Relaxed point defects in RaSrTa2O7 (Immm)

Each is one defect in a periodic cell, named by the atoms that it adds and removes. Nearby atoms may have rearranged, and its site needn't be the most stable one. Unless it was free, the lattice is the bulk crystal's, which may come from another functional.

O in place of one Ra atom (O57Ra7Sr8Ta16, charge -3, atomic moments summing to 0.9 μB), loosely relaxed in r2SCAN:
88
Lattice="7.9971 7.8783 0 7.9971 -7.8783 0 1.9993 -3.9391 -10.3533" pbc="T T T"
O 10.162 -6.23 -10.335
O 13.906 -1.87 -10.348
O 9.964 -3.937 -8.8
O 9.999 3.922 -8.779
O 14.025 -3.974 -8.691
O 6.004 -3.944 -8.669
O 8 -5.933 -8.629
O 7.986 -1.956 -8.61
O 15.99 -1.999 -8.575
O 7.994 1.948 -8.563
O 3.992 -1.999 -8.528
O 11.99 1.966 -8.501
O 11.978 -2.085 -8.386
Ta 10.011 -9.887 -8.286
Ta 5.988 -5.916 -8.323
Ta 9.97 -5.892 -8.3
Ta 14.011 -5.915 -8.261
O 11.996 -5.806 -8.344
Ta 5.978 -1.987 -8.306
Ta 9.962 -1.993 -8.292
Ta 14.009 -2.011 -8.299
O 5.927 0.004 -8.305
O 13.968 -0.04 -8.293
Ta 10.012 1.97 -8.278
O 10.013 -7.87 -8.11
O 10.028 -0.022 -8.146
O 6.132 -5.776 -6.497
O 9.845 -5.489 -6.479
O 9.852 -2.321 -6.461
O 1.855 -2.246 -6.487
O 6.14 -2.088 -6.498
O 9.871 2.21 -6.47
O 14.068 -2.299 -6.444
O 6.085 2.237 -6.419
Ra 11.954 -3.942 -5.629
Ra 8.128 3.924 -5.368
Ra 7.625 -3.902 -5.289
Ra 9.834 -7.811 -5.067
Ra 9.981 0 -4.928
Ra 13.936 -0.021 -4.889
Ra 5.872 -0.065 -4.825
O 11.92 -6.154 -4.003
O 11.967 -1.72 -3.976
O 3.549 -1.433 -3.976
O 7.91 -6.262 -3.896
O 7.986 -1.568 -3.858
O 15.959 -1.609 -3.925
O 7.978 1.563 -3.926
O 11.985 1.572 -3.932
O 5.299 -2.64 -3.747
O 7.995 -3.947 -2.271
Ta 4.126 -2.064 -2.282
O 7.998 3.913 -2.313
O 11.976 -3.967 -2.18
Ta 7.989 -5.938 -2.056
Ta 12.014 -1.991 -2.12
Ta 3.991 1.906 -2.143
Ta 8.001 1.929 -2.092
Ta 11.981 1.929 -2.137
Ta 8.067 5.895 -2.095
O 3.879 -4.003 -1.98
Ta 8.018 -1.964 -2.036
O 9.983 -5.987 -1.905
O 5.974 -5.938 -1.855
O 1.986 -1.992 -1.895
O 13.981 -1.978 -1.893
O 10.006 -1.941 -1.914
O 5.99 1.943 -1.934
O 9.978 1.865 -1.935
O 4.085 -0.036 -1.78
O 12.008 -0.039 -1.686
O 7.988 -7.892 -1.601
O 6.071 -1.953 -1.596
O 7.984 -0.004 -1.57
O 3.938 -2.142 -0.057
Sr 2.081 -0.094 -0.066
O 3.982 2.147 -0.07
Sr 10.051 3.938 -0.056
O 7.986 -5.579 -0.032
Sr 5.955 -3.959 -0.009
Sr 10.049 -3.971 -0.017
O 11.938 -2.195 -0.024
Sr 5.936 0.003 -0.025
Sr 10.039 -0.023 -0.004
Sr 13.97 -0.045 -0.027
O 8.028 2.282 -0.038
Sr 5.979 3.931 -0.05
O 7.984 5.584 -0.04

O in place of one Ra atom (O57Ra7Sr8Ta16, charge +1, atomic moments summing to 0.9 μB), loosely relaxed in r2SCAN:
88
Lattice="7.9971 7.8783 0 7.9971 -7.8783 0 1.9993 -3.9391 -10.3533" pbc="T T T"
O 6.025 -6.227 -10.294
O 13.966 -6.247 -10.32
O 9.912 -6.121 -10.337
Sr 11.985 -3.912 -10.335
Sr 15.993 -3.926 -10.344
O 9.951 -1.773 -10.326
O 13.955 -1.674 -10.287
O 6.011 -1.63 -10.318
O 5.945 -3.935 -8.799
O 9.997 -3.938 -8.651
O 13.975 -3.943 -8.682
O 9.968 3.941 -8.684
Ta 5.97 -5.915 -8.471
O 11.987 -5.902 -8.458
O 3.996 -1.955 -8.517
Ta 5.966 -1.958 -8.486
O 15.989 -1.973 -8.506
O 7.984 1.983 -8.506
O 11.993 1.959 -8.497
O 11.988 -1.975 -8.413
Ta 14.013 -5.894 -8.257
O 7.931 -5.81 -8.292
O 7.931 -2.055 -8.323
Ta 10.004 -9.867 -8.238
O 9.955 -7.864 -8.201
Ta 10.013 -5.899 -8.227
Ta 10.013 -1.973 -8.22
Ta 14.017 -1.965 -8.25
O 9.944 -0.012 -8.214
Ta 10.004 1.99 -8.235
O 5.991 -0.071 -7.957
O 13.99 0.072 -7.943
O 10.037 -5.614 -6.386
O 14.034 -5.583 -6.425
O 5.701 -2.794 -6.363
O 14.061 -2.3 -6.414
O 1.984 -2.198 -6.436
O 10.021 -2.249 -6.377
O 9.969 2.186 -6.43
O 5.656 -5.067 -6.344
O 4.952 -3.921 -6.095
Ra 12.065 -3.905 -5.48
Ra 8.122 -3.938 -5.402
Ra 8.189 3.932 -5.437
Ra 6.015 -0.029 -5
Ra 9.967 -7.921 -4.88
Ra 13.967 0.01 -4.917
Ra 10.005 0.051 -4.817
O 7.951 -6.214 -3.958
O 4.038 -1.601 -3.98
O 4.06 1.618 -3.976
O 7.947 -1.657 -3.942
O 15.926 -1.655 -3.93
O 12.025 -1.642 -3.893
O 7.914 1.625 -3.915
O 12.027 1.612 -3.891
O 11.966 -3.966 -2.236
O 8.017 -3.934 -2.208
Ta 3.995 -1.961 -2.218
Ta 3.999 1.938 -2.173
O 8.002 3.928 -2.186
Ta 7.974 -5.925 -2.101
O 3.971 -3.92 -2.104
Ta 11.986 -1.952 -2.058
Ta 7.969 -1.949 -2.097
Ta 7.973 1.946 -2.09
Ta 11.986 1.986 -2.114
Ta 7.975 5.917 -2.093
O 10.011 -5.972 -1.926
O 5.988 -5.917 -1.854
O 2.008 -1.912 -1.931
O 5.972 -1.942 -1.876
O 9.973 -1.935 -1.874
O 9.973 1.927 -1.894
O 13.979 -1.973 -1.836
O 5.969 1.946 -1.834
O 7.96 -7.876 -1.695
O 7.993 -0.007 -1.657
O 3.996 -0.003 -1.604
O 11.986 -0.005 -1.594
Sr 9.909 -3.897 -0.056
Sr 1.896 -0.014 -0.056
Sr 9.932 3.902 -0.062
O 8.019 -5.685 -0.046
Sr 6.04 -3.998 -0.04
Sr 6.065 -0.014 -0.009
Sr 6.069 3.99 -0.013
O 8.03 5.694 -0.029

O in place of one Sr atom (O57Ra8Sr7Ta16, charge -2), loosely relaxed in r2SCAN:
88
Lattice="7.9971 7.8783 0 7.9971 -7.8783 0 1.9993 -3.9391 -10.3533" pbc="T T T"
O 14.07 -1.706 -10.352
O 9.935 -6.098 -10.341
Sr 15.976 -3.923 -10.345
O 10.025 -1.649 -10.345
O 9.627 -9.565 -10.224
O 6.011 -3.945 -8.699
O 9.989 -3.92 -8.71
O 13.991 -3.916 -8.708
O 10.013 3.974 -8.687
O 7.99 -5.891 -8.47
O 8.004 -1.971 -8.516
O 12 -1.983 -8.488
O 8.009 2.019 -8.494
O 11.995 -5.796 -8.408
O 11.993 2.019 -8.437
Ta 5.995 -5.879 -8.258
Ta 10.022 -5.928 -8.292
Ta 13.957 -5.914 -8.317
O 3.978 -2.084 -8.254
Ta 9.978 -1.971 -8.282
Ta 13.999 -1.98 -8.256
O 15.995 -2.016 -8.348
Ta 5.947 -1.946 -8.329
Ta 9.974 2.002 -8.261
O 13.993 0.009 -8.164
Ta 10.006 -9.838 -8.109
O 6.061 0.009 -8.135
O 10.001 0.023 -8.109
O 9.983 -7.881 -8.012
O 14.043 -5.572 -6.469
O 6.08 -2.296 -6.477
O 5.998 -5.596 -6.409
O 9.977 -5.552 -6.444
O 10 -2.27 -6.429
O 13.959 -2.269 -6.406
O 9.963 2.316 -6.413
O 1.943 -2.295 -6.296
Ra 12.007 -3.95 -5.506
Ra 4.03 -3.921 -5.515
Ra 7.999 -3.917 -5.465
Ra 7.952 3.949 -5.401
Ra 6.064 -0.012 -4.969
Ra 10.011 -0.006 -4.869
Ra 13.978 0.011 -4.852
Ra 10.055 -7.78 -4.807
O 7.981 -6.219 -3.984
O 4.046 -1.661 -3.963
O 4.26 1.675 -3.971
O 11.948 1.687 -3.954
O 11.998 -1.659 -3.914
O 7.997 -1.62 -3.891
O 15.995 -1.586 -3.919
O 8.02 1.653 -3.915
O 10.09 -6.125 -2.397
O 7.895 -3.935 -2.315
O 4.001 -3.928 -2.19
O 12.052 -3.938 -2.24
O 8.043 3.967 -2.247
Ta 8.009 -5.902 -2.138
Ta 11.956 -1.99 -2.059
Ta 4.015 -1.936 -2.115
Ta 3.973 1.979 -2.131
Ta 7.986 1.955 -2.064
Ta 12.003 1.957 -2.099
Ta 7.987 5.938 -2.082
O 5.993 -5.968 -2.004
Ta 8.026 -1.999 -2.044
O 2.012 -1.882 -1.919
O 5.995 -1.95 -1.862
O 9.993 -1.879 -1.929
O 14.008 -1.937 -1.891
O 10.012 1.946 -1.842
O 6.042 1.987 -1.826
O 4.061 -0.004 -1.688
O 12 0.012 -1.671
O 7.981 -7.842 -1.611
O 7.994 0.017 -1.626
O 9.011 -5.557 -0.411
Sr 5.921 -3.839 -0.007
O 3.962 -2.199 -0.002
O 12.066 -2.117 -0.009
Sr 2.039 0.013 -0.02
Sr 5.991 0.014 -0.004
Sr 9.995 -0.034 -0.001
O 3.98 2.109 -0.024
Sr 5.953 3.937 -0.014
Sr 10.008 3.946 -0.006
O 8.025 5.661 0.001

O in place of one Sr atom (O57Ra8Sr7Ta16, charge -4), loosely relaxed in r2SCAN:
88
Lattice="7.9971 7.8783 0 7.9971 -7.8783 0 1.9993 -3.9391 -10.3533" pbc="T T T"
O 10.136 -9.698 -10.33
Sr 8.069 -7.9 -10.258
Sr 8.025 -3.903 -10.325
Sr 16.005 -3.909 -10.328
O 5.867 -1.762 -10.333
Sr 11.975 0.018 -10.3
Sr 7.953 -0.026 -10.23
O 6.118 -3.946 -8.769
O 13.973 -3.915 -8.76
O 10.019 -3.911 -8.689
O 9.858 3.936 -8.685
O 8.043 -1.997 -8.551
O 15.952 -1.99 -8.558
O 7.994 -5.814 -8.472
O 11.996 -5.827 -8.506
O 11.995 -1.965 -8.501
O 11.989 2.004 -8.549
O 7.997 2.059 -8.469
Ta 10.348 -9.749 -8.28
Ta 10.037 -5.932 -8.333
Ta 13.961 -5.927 -8.346
Ta 6.013 -5.814 -8.325
O 3.996 -2.999 -8.303
Ta 9.949 -1.951 -8.274
Ta 14.048 -1.956 -8.301
Ta 5.643 -1.876 -8.3
Ta 9.982 2.057 -8.299
O 9.703 -7.826 -8.224
O 9.977 0.028 -8.248
O 14.009 0.027 -8.167
O 6.293 0.051 -8.17
O 4.002 -0.791 -7.842
O 5.958 -5.575 -6.458
O 10.026 -5.599 -6.463
O 13.955 -5.557 -6.491
O 6.062 -2.293 -6.5
O 1.949 -2.239 -6.469
O 13.994 -2.281 -6.444
O 10.002 -2.209 -6.408
O 10.031 2.24 -6.425
Ra 7.995 -3.923 -5.608
Ra 8.008 3.957 -5.622
Ra 3.998 -3.896 -5.532
Ra 11.996 -3.919 -5.508
Ra 5.999 -0.005 -5.032
Ra 10.01 -7.844 -4.899
Ra 14.006 0.011 -4.943
Ra 9.987 0.02 -4.765
O 4.012 -1.608 -3.969
O 16.003 -1.643 -3.987
O 7.906 1.686 -3.976
O 12.077 1.655 -3.958
O 7.949 -6.177 -3.928
O 7.956 -1.676 -3.946
O 12.02 -1.627 -3.94
O 4.077 1.66 -3.917
O 3.958 -3.927 -2.322
O 11.971 -3.929 -2.285
O 8.051 3.95 -2.283
O 8.002 -3.93 -2.208
O 10.001 -6.079 -2.061
Ta 8.035 -5.885 -2.064
Ta 4.028 -1.958 -2.117
Ta 8.018 -1.975 -2.08
Ta 11.972 -1.975 -2.074
Ta 3.966 1.991 -2.062
Ta 7.97 1.978 -2.113
Ta 12.013 1.98 -2.103
Ta 7.973 5.917 -2.131
O 13.999 -1.979 -1.973
O 9.993 -1.799 -1.985
O 9.996 1.892 -2.024
O 5.993 -1.983 -1.937
O 2.002 -1.909 -1.938
O 6.017 -5.87 -1.815
O 5.982 2.028 -1.808
O 7.944 -7.881 -1.706
O 4.052 -0.001 -1.66
O 7.951 0.028 -1.725
O 12.035 0.029 -1.681
O 4.007 -2.269 -0.052
O 12.096 -2.129 -0.052
Sr 1.986 -0.052 -0.112
O 8.068 2.227 -0.067
O 11.926 2.286 -0.065
O 7.974 5.669 -0.057
O 7.911 -2.07 -0.037
Sr 9.977 0.046 -0.007

O in place of one Sr atom (O57Ra8Sr7Ta16, charge -1, atomic moments summing to 0.9 μB), loosely relaxed in r2SCAN:
88
Lattice="7.9971 7.8783 0 7.9971 -7.8783 0 1.9993 -3.9391 -10.3533" pbc="T T T"
Sr 11.995 -3.984 -10.35
O 9.93 -6.14 -10.342
Sr 4.039 -3.958 -10.35
Sr 7.987 -3.947 -10.349
O 10.032 -1.666 -10.348
Sr 11.994 0.016 -10.346
O 9.926 -9.433 -10.219
O 6.019 -3.95 -8.686
O 9.976 -3.927 -8.7
O 14.018 -3.924 -8.723
O 9.973 3.997 -8.692
O 7.989 -5.912 -8.465
O 8.001 -1.971 -8.497
O 12.011 -2.008 -8.48
O 16.036 -1.967 -8.463
O 8.008 1.994 -8.492
O 11.991 -5.795 -8.412
O 11.987 2.039 -8.45
Ta 5.994 -5.889 -8.251
Ta 10.02 -5.949 -8.289
Ta 13.953 -5.924 -8.311
O 3.949 -2.097 -8.293
Ta 9.97 -1.982 -8.288
Ta 13.989 -1.994 -8.283
Ta 5.925 -1.947 -8.324
Ta 9.968 1.994 -8.251
O 13.977 -0.001 -8.153
O 6.043 0.003 -8.141
O 10.024 0.028 -8.137
Ta 9.988 -9.867 -8.025
O 9.989 -7.899 -7.959
O 14.036 -5.58 -6.466
O 6.036 -2.278 -6.473
O 5.994 -5.608 -6.408
O 9.976 -5.56 -6.443
O 14.025 -2.303 -6.438
O 10.015 -2.249 -6.433
O 9.962 2.32 -6.41
O 1.948 -2.315 -6.225
Ra 4.043 -3.951 -5.46
Ra 7.987 -3.874 -5.549
Ra 12.012 -3.949 -5.526
Ra 7.947 3.918 -5.352
Ra 6.046 -0.009 -4.956
Ra 10.022 -0.003 -4.855
Ra 13.943 -0.047 -4.922
Ra 10.053 -7.792 -4.809
O 7.908 -6.223 -4.054
O 4.035 -1.652 -3.959
O 4.201 1.677 -3.957
O 11.985 -1.691 -3.915
O 8.001 -1.611 -3.903
O 15.99 -1.562 -3.906
O 8.009 1.638 -3.902
O 12.006 1.666 -3.936
O 7.901 -3.939 -2.385
O 10.041 -6.159 -2.326
Ta 8.004 -5.895 -2.262
O 12.049 -3.953 -2.223
O 4.006 -3.935 -2.211
O 8.02 3.976 -2.233
Ta 8.015 -1.994 -2.062
Ta 11.941 -2.006 -2.059
Ta 4.007 -1.943 -2.117
Ta 7.984 1.949 -2.055
Ta 11.998 1.945 -2.087
Ta 3.981 1.962 -2.113
Ta 7.98 5.945 -2.075
O 6.034 -5.934 -1.904
O 5.995 -1.952 -1.871
O 2.006 -1.892 -1.907
O 9.986 -1.89 -1.922
O 14.005 -1.921 -1.893
O 10.013 1.949 -1.87
O 6.026 1.966 -1.831
O 4.049 -0.015 -1.674
O 11.999 0.009 -1.671
O 8.001 -7.781 -1.587
O 7.995 0.01 -1.623
O 9.103 -5.173 -0.427
Sr 5.905 -3.865 -0.016
O 3.966 -2.209 -0.001
O 12.058 -2.134 -0.008
Sr 13.97 -0.032 -0.007
O 3.978 2.104 -0.019
O 12.038 2.236 -0.006
Sr 5.953 3.941 -0.011
O 8.015 5.698 -0.002

O in place of one Sr atom (O57Ra8Sr7Ta16, charge -3, atomic moments summing to 0.9 μB), loosely relaxed in r2SCAN:
88
Lattice="7.9971 7.8783 0 7.9971 -7.8783 0 1.9993 -3.9391 -10.3533" pbc="T T T"
Sr 8.027 -3.919 -10.352
O 10.112 -9.689 -10.342
Sr 8.051 -7.879 -10.298
O 5.897 -1.768 -10.348
Sr 7.965 -0.004 -10.281
Sr 11.98 0.023 -10.326
O 6.102 -3.938 -8.778
O 10.022 -3.914 -8.691
O 13.969 -3.916 -8.748
O 9.875 3.942 -8.708
O 15.982 -1.994 -8.551
O 11.993 -5.873 -8.475
O 7.987 -5.811 -8.478
O 8.012 -1.998 -8.548
O 11.995 -1.96 -8.485
O 11.99 2.032 -8.538
O 8.002 2.063 -8.473
Ta 10.183 -9.777 -8.308
Ta 10.023 -5.926 -8.33
Ta 13.97 -5.922 -8.344
Ta 6.014 -5.828 -8.318
Ta 9.956 -1.953 -8.284
Ta 14.039 -1.955 -8.308
Ta 5.81 -1.904 -8.327
Ta 9.981 2.043 -8.297
O 9.702 -7.836 -8.213
O 3.996 -2.874 -8.229
O 6.292 0.042 -8.168
O 9.974 0.028 -8.232
O 14.012 0.029 -8.164
O 4.007 -0.916 -7.959
O 5.961 -5.565 -6.459
O 10.008 -5.604 -6.464
O 13.969 -5.568 -6.488
O 6.084 -2.282 -6.494
O 14.008 -2.278 -6.455
O 1.925 -2.231 -6.468
O 9.99 -2.217 -6.423
O 10.025 2.255 -6.431
Ra 7.993 -3.93 -5.556
Ra 8.006 3.948 -5.578
Ra 3.995 -3.888 -5.521
Ra 11.997 -3.92 -5.525
Ra 6.013 -0.004 -4.984
Ra 9.994 -7.844 -4.869
Ra 14 0.012 -4.943
Ra 9.997 0.019 -4.786
O 4.008 -1.61 -3.97
O 15.99 -1.644 -3.979
O 7.931 1.683 -3.969
O 12.065 1.666 -3.958
O 7.945 -6.194 -3.933
O 7.967 -1.663 -3.941
O 12.022 -1.635 -3.941
O 4.07 1.664 -3.933
O 3.955 -3.923 -2.298
O 11.987 -3.929 -2.281
O 8.05 3.951 -2.266
O 7.994 -3.93 -2.228
O 10 -6.07 -2.054
Ta 8.032 -5.886 -2.077
Ta 4.023 -1.95 -2.119
Ta 8.024 -1.976 -2.08
Ta 11.969 -1.975 -2.079
Ta 3.971 1.992 -2.082
Ta 7.978 1.975 -2.111
Ta 12.014 1.98 -2.108
Ta 7.975 5.924 -2.127
O 13.999 -1.976 -1.95
O 9.996 -1.808 -1.979
O 9.998 1.901 -1.99
O 5.992 -1.974 -1.932
O 2 -1.894 -1.931
O 6.013 -5.871 -1.824
O 5.987 2.017 -1.826
O 7.948 -7.877 -1.696
O 4.046 0.003 -1.665
O 7.961 0.027 -1.714
O 12.03 0.029 -1.686
Sr 1.988 -0.021 -0.097
O 8.053 2.229 -0.051
O 4.001 -2.257 -0.047
O 7.913 -2.079 -0.035
O 12.089 -2.121 -0.045
Sr 9.984 0.027 -0.017
Sr 13.993 0.011 -0.002
O 11.942 2.279 -0.049
O 7.981 5.668 -0.048

O in place of one Ta atom (O57Ra8Sr8Ta15, charge +1, atomic moments summing to 1.7 μB), loosely relaxed in r2SCAN:
88
Lattice="7.9971 7.8783 0 7.9971 -7.8783 0 1.9993 -3.9391 -10.3533" pbc="T T T"
O 5.989 -6.148 -10.32
O 10.036 -6.118 -10.329
Sr 12.037 -4.017 -10.345
Sr 4.111 -3.944 -10.325
O 14.075 -1.722 -10.298
O 9.986 1.759 -10.313
O 9.928 -9.648 -10.079
Sr 11.943 -7.942 -10.078
O 15.318 -1.879 -9.483
O 9.983 4.151 -8.985
O 9.669 -10.283 -8.902
O 10.001 -3.887 -8.785
O 6.118 -3.944 -8.627
O 14.014 -3.902 -8.594
O 7.99 -5.904 -8.467
O 4.169 -2.086 -8.491
O 11.975 -1.992 -8.502
O 8.045 -1.941 -8.516
O 8.024 2.041 -8.47
O 12.042 -5.805 -8.44
O 11.965 2.131 -8.441
Ta 9.923 -2.064 -8.281
Ta 10 -5.95 -8.215
Ta 6.027 -5.878 -8.239
Ta 13.996 -5.881 -8.211
Ta 5.973 -1.958 -8.217
O 6.03 0.042 -8.248
Ta 9.989 1.848 -8.25
Ta 13.808 -1.977 -8.114
O 13.925 -0.014 -8.059
O 10.081 -7.755 -8.043
O 10.067 0.006 -8.044
O 9.944 2.336 -6.459
O 6 -5.621 -6.396
O 9.98 -5.47 -6.401
O 10.009 -2.318 -6.436
O 6.064 -2.166 -6.362
O 6.016 2.214 -6.366
O 1.687 -2.402 -6.348
O 14.015 -2.283 -6.317
Ra 3.948 -3.835 -5.759
Ra 7.953 -3.904 -5.518
Ra 11.974 -3.999 -5.39
Ra 7.966 3.865 -5.352
Ra 10.027 -7.926 -5.169
Ra 10.001 -0.033 -4.947
Ra 14.007 0.002 -4.853
Ra 6.023 -0.004 -4.694
O 8.087 -6.216 -3.976
O 11.964 1.742 -4.038
O 3.949 -1.704 -3.945
O 8.053 -1.717 -3.882
O 11.973 -1.651 -3.948
O 16.058 -1.599 -3.918
O 3.912 1.614 -3.899
O 8.132 1.613 -3.866
Ta 8.024 -5.976 -2.185
O 12.066 -3.948 -2.249
Ta 12.024 1.96 -2.231
O 8.03 3.955 -2.239
O 4.079 -3.947 -2.134
Ta 3.996 -1.961 -2.112
Ta 11.985 -1.992 -2.113
Ta 3.989 1.956 -2.061
Ta 8.025 5.92 -2.107
O 7.954 -4.001 -2.011
Ta 8.037 -1.973 -2.038
O 6.039 1.908 -1.951
Ta 8.026 1.955 -2.032
O 6.026 -5.996 -1.93
O 10.019 -2 -1.875
O 6.013 -1.891 -1.899
O 14.021 -1.941 -1.945
O 9.965 -5.895 -1.754
O 2.016 -1.973 -1.843
O 10.096 1.995 -1.756
O 4.01 -0.014 -1.664
O 11.993 0.026 -1.745
O 8.025 -7.855 -1.617
O 8.067 -0.002 -1.616
Sr 6.052 -3.754 -0.071
Sr 13.906 -0.182 -0.094
O 12.033 -2.119 -0.025
Sr 5.992 0.002 -0.004
O 4.081 2.193 -0.038
O 8.01 2.325 -0.008
Sr 5.954 3.937 -0.027
Sr 10 3.994 -0.012

O in place of one Ta atom (O57Ra8Sr8Ta15, charge +3, atomic moments summing to 1.7 μB), loosely relaxed in r2SCAN:
88
Lattice="7.9971 7.8783 0 7.9971 -7.8783 0 1.9993 -3.9391 -10.3533" pbc="T T T"
O 9.954 -6.17 -10.322
O 5.882 -1.72 -10.262
O 10.038 -1.748 -10.325
O 13.914 -1.723 -10.34
O 9.979 1.811 -10.325
O 9.993 -9.415 -10.016
O 4.639 -1.894 -9.437
O 10.01 3.683 -8.98
O 16.117 -1.998 -8.924
O 9.485 -9.747 -8.818
O 9.996 -3.892 -8.699
O 14.086 -3.918 -8.695
O 12.028 -5.793 -8.556
O 6.015 -3.921 -8.575
O 8 -5.864 -8.485
O 8.013 -1.978 -8.455
O 12.014 -2.01 -8.353
O 7.994 1.909 -8.38
O 12.02 1.889 -8.395
Ta 10 -5.907 -8.31
Ta 13.894 -1.982 -8.292
Ta 6.012 -5.911 -8.229
Ta 13.993 -5.903 -8.241
Ta 10.004 -1.997 -8.226
O 10.009 -0.036 -8.213
O 14.122 -0.029 -8.186
Ta 10.006 1.91 -8.17
Ta 6.153 -1.975 -8.094
O 5.977 -0.022 -8.03
O 10.147 -7.688 -7.759
O 14.142 -2.273 -6.473
O 6.03 -5.641 -6.389
O 13.944 -5.575 -6.415
O 10.02 -5.476 -6.432
O 2.175 -2.428 -6.412
O 9.975 -2.248 -6.392
O 10.012 2.284 -6.359
O 5.941 -2.286 -6.306
Ra 8.014 -3.944 -5.469
Ra 12.019 -3.883 -5.49
Ra 8.006 3.895 -5.502
Ra 4.045 -4.038 -5.369
Ra 10.017 -7.944 -5.126
Ra 5.96 0.03 -4.853
Ra 13.979 -0.049 -4.922
Ra 9.964 0.009 -4.762
O 8.011 -6.224 -3.982
O 11.911 -6.197 -3.984
O 3.936 -1.662 -3.952
O 16.037 -1.66 -3.978
O 7.956 -1.698 -3.925
O 11.981 -1.655 -3.934
O 12.04 1.609 -3.891
O 7.892 1.7 -3.871
Ta 7.978 -5.96 -2.199
O 4.017 -3.944 -2.18
O 11.925 -3.949 -2.181
Ta 3.918 1.943 -2.185
Ta 7.994 5.936 -2.165
O 7.981 -3.973 -2.087
Ta 3.962 -1.955 -2.127
Ta 7.957 -1.957 -2.1
Ta 11.984 -1.964 -2.105
Ta 11.984 1.937 -2.069
O 7.953 3.967 -2.082
O 13.996 -1.936 -1.952
Ta 7.957 1.965 -2.036
O 1.974 -1.983 -1.888
O 5.968 -1.933 -1.897
O 9.967 -1.897 -1.89
O 9.968 1.936 -1.933
O 6.025 -5.95 -1.812
O 9.939 -5.92 -1.794
O 7.994 -7.858 -1.653
O 3.969 0.02 -1.695
O 7.945 -0.006 -1.65
O 5.887 1.979 -1.75
O 11.972 -0.011 -1.638
Sr 5.871 -3.856 -0.097
Sr 9.987 -3.762 -0.084
O 12.064 -2.233 -0.002
O 3.955 -2.145 0.001
Sr 2.026 -0.164 -0.007
Sr 13.962 -0.157 -0.04
Sr 5.955 -0.043 0.001
Sr 9.99 0.016 -0.018
Sr 6.025 3.984 -0.002
Sr 9.982 3.969 -0.029

O in place of one Ta atom (O57Ra8Sr8Ta15, charge -1, atomic moments summing to 1.7 μB), loosely relaxed in r2SCAN:
88
Lattice="7.9971 7.8783 0 7.9971 -7.8783 0 1.9993 -3.9391 -10.3533" pbc="T T T"
Sr 11.892 -7.895 -10.293
O 14.05 -6.204 -10.33
Sr 16.004 -3.833 -10.306
O 5.868 -1.713 -10.296
O 9.948 -1.657 -10.348
O 9.925 1.731 -10.328
Sr 8.149 -8.033 -9.951
O 10.014 3.627 -9.059
O 9.997 -3.887 -8.788
O 13.872 -3.971 -8.69
O 5.86 -3.929 -8.701
O 3.9 -1.967 -8.563
O 11.975 -1.921 -8.557
O 11.974 -5.927 -8.543
O 7.976 -2.055 -8.458
O 11.994 1.817 -8.488
O 7.959 -5.704 -8.391
Ta 5.997 -5.9 -8.256
Ta 13.978 -5.898 -8.251
O 15.861 -2.214 -8.329
Ta 10.082 -2.017 -8.287
O 7.971 1.998 -8.324
Ta 10.006 -5.892 -8.209
Ta 6.111 -1.997 -8.242
Ta 14.04 -1.997 -8.196
Ta 10.026 1.892 -8.207
O 5.955 -0.035 -8.09
O 9.86 -0.035 -8.091
O 14.099 -0.001 -8.114
O 9.808 -7.696 -8.012
O 2.645 -2.133 -7.939
O 2.698 -2.187 -6.616
O 5.946 -5.601 -6.408
O 13.931 -5.589 -6.403
O 10.083 -5.433 -6.394
O 5.953 -2.314 -6.409
O 10.046 -2.289 -6.435
O 10.113 2.415 -6.418
O 13.879 -2.272 -6.348
Ra 8.02 3.982 -5.764
Ra 8.031 -3.935 -5.468
Ra 12.007 -3.91 -5.33
Ra 4.128 -4.03 -5.23
Ra 9.995 -7.784 -5.028
Ra 5.975 -0.007 -4.857
Ra 9.961 0.015 -4.901
Ra 13.97 0.01 -4.813
O 8.019 -6.256 -4.063
O 16.095 -1.745 -4.027
O 3.881 -1.634 -3.907
O 8.026 -1.582 -3.948
O 11.902 -1.61 -3.875
O 4.021 1.618 -3.92
O 11.898 1.557 -3.883
O 7.967 1.778 -3.94
O 7.984 -3.912 -2.459
O 3.933 -3.949 -2.283
Ta 7.968 -5.882 -2.159
O 12.021 -3.944 -2.213
Ta 8.001 5.943 -2.179
Ta 3.988 -1.969 -2.065
Ta 7.97 -1.985 -2.108
Ta 3.971 1.95 -2.09
Ta 7.978 1.971 -2.076
O 7.971 3.977 -2.095
O 5.961 -5.974 -2.046
O 10.002 -5.937 -1.996
Ta 11.978 -1.953 -2.042
O 5.975 -1.901 -2.016
O 13.995 -1.918 -1.98
Ta 11.985 1.949 -2.04
O 7.978 -7.895 -1.767
O 9.974 -1.976 -1.812
O 1.974 -1.943 -1.809
O 5.97 1.945 -1.834
O 9.965 1.951 -1.834
O 7.982 0.025 -1.682
O 3.991 0.001 -1.617
O 11.968 -0.011 -1.572
O 7.98 -5.598 -0.273
Sr 1.959 0.096 -0.073
O 4.071 -2.249 0.001
O 7.896 -2.226 -0.048
Sr 6.002 -0.077 -0.014
Sr 9.967 -0.015 -0.009
O 12.049 2.237 -0.009
Sr 5.981 3.931 -0.032
Sr 10.03 3.932 -0.04
